Relaxed crystal structures

LiGdO2 (P21/c), relaxed in HSE06:
{"group": "P2_1/c", "cell": {"a": 5.633, "b": 5.929, "c": 5.64, "beta": 102.62}, "sites": [["Li", "4e", 0.1656, 0.638, 0.1803], ["Gd", "4e", 0.2974, 0.071, 0.1948], ["O", "4e", 0.0719, 0.3651, 0.2993], ["O", "4e", 0.417, 0.761, 0.4849]]}

LiGdO2 (R-3m), relaxed in r2SCAN:
{"group": "R-3m", "cell": {"a": 3.416, "c": 15.098}, "sites": [["Li", "3a", 0, 0, 0], ["Gd", "3b", 0, 0, 0.5], ["O", "6c", 0, 0, 0.2464]]}

LiGdO2 (Pnma), relaxed in r2SCAN:
{"group": "Pnma", "cell": {"a": 5.531, "b": 3.202, "c": 10.436}, "sites": [["Li", "4c", 0.3488, 0.25, 0.388], ["Gd", "4c", 0.863, 0.75, 0.3606], ["O", "4c", 0.2254, 0.75, 0.4824], ["O", "4c", 0.6, 0.25, 0.2554]]}

LiGdO2 (Cmc21), relaxed in r2SCAN:
{"group": "Cmc2_1", "cell": {"a": 3.201, "b": 10.472, "c": 5.39}, "sites": [["Li", "4a", 0, 0.6235, 0.49], ["Gd", "4a", 0, 0.1174, 0.0026], ["O", "4a", 0, 0.7729, 0.9277], ["O", "4a", 0, 0.5029, 0.7459]]}

LiGdO2 (C2/m), relaxed in r2SCAN:
{"group": "C2/m", "cell": {"a": 52.34, "b": 3.203, "c": 5.512, "beta": 92.67}, "sites": [["Li", "4i", 0.028, 0, 0.7634], ["Li", "4i", 0.5721, 0, 0.4955], ["Li", "4i", 0.6278, 0, 1.0195], ["Li", "4i", 0.172, 0, 0.3287], ["Li", "4i", 0.2282, 0, 0.8526], ["Gd", "4i", 0.5221, 0, 0.2521], ["Gd", "4i", 0.0779, 0, 1.009], ["Gd", "4i", 0.122, 0, 0.5285], ["Gd", "4i", 0.6779, 0, 0.8223], ["Gd", "4i", 0.722, 0, 0.3566], ["O", "2a", 0, 0, 0], ["O", "2c", 0, 0, 0.5], ["O", "4i", 0.0532, 0, 0.3608], ["O", "4i", 0.5468, 0, 0.9009], ["O", "4i", 0.5991, 0, 0.7566], ["O", "4i", 0.6009, 0, 0.2574], ["O", "4i", 0.6532, 0, 0.4488], ["O", "4i", 0.1467, 0, 0.9024], ["O", "4i", 0.2001, 0, 0.5903], ["O", "4i", 0.1998, 0, 0.0897], ["O", "4i", 0.2528, 0, 0.2706]]}

LiGdO2 (Pnma), relaxed in HSE06:
{"group": "Pnma", "cell": {"a": 11.354, "b": 3.435, "c": 5.3}, "sites": [["Li", "4c", 0.9356, 0.25, 0.4048], ["Gd", "4c", 0.1406, 0.25, 0.043], ["O", "4c", 0.7985, 0.25, 0.2021], ["O", "4c", 0.9724, 0.25, 0.756]]}

LiGdO2 (P21/c), relaxed in r2SCAN:
{"group": "P2_1/c", "cell": {"a": 7.044, "b": 5.523, "c": 6.151, "beta": 122.13}, "sites": [["Li", "4e", 0.1455, 0.5172, -0.0232], ["Gd", "4e", 0.272, 0.0072, 0.0392], ["O", "4e", 0.6213, -0.1482, 0.2348], ["O", "4e", 0.9171, 0.2316, 0.8132]]}

LiGdO2 (P21/c), relaxed in r2SCAN:
{"group": "P2_1/c", "cell": {"a": 6.365, "b": 6.093, "c": 6.505, "beta": 120.44}, "sites": [["Li", "4e", 0.3076, 0.6635, 0.0877], ["Gd", "4e", 0.2263, 0.1342, -0.0322], ["O", "4e", 0.4479, 0.1046, 0.7633], ["O", "4e", -0.024, 0.1868, 0.1287]]}

NaGdS2 (R-3m), relaxed in HSE06:
{"group": "R-3m", "cell": {"a": 4.027, "c": 19.973}, "sites": [["Na", "3a", 0, 0, 0], ["Gd", "3b", 0, 0, 0.5], ["S", "6c", 0, 0, 0.2428]]}
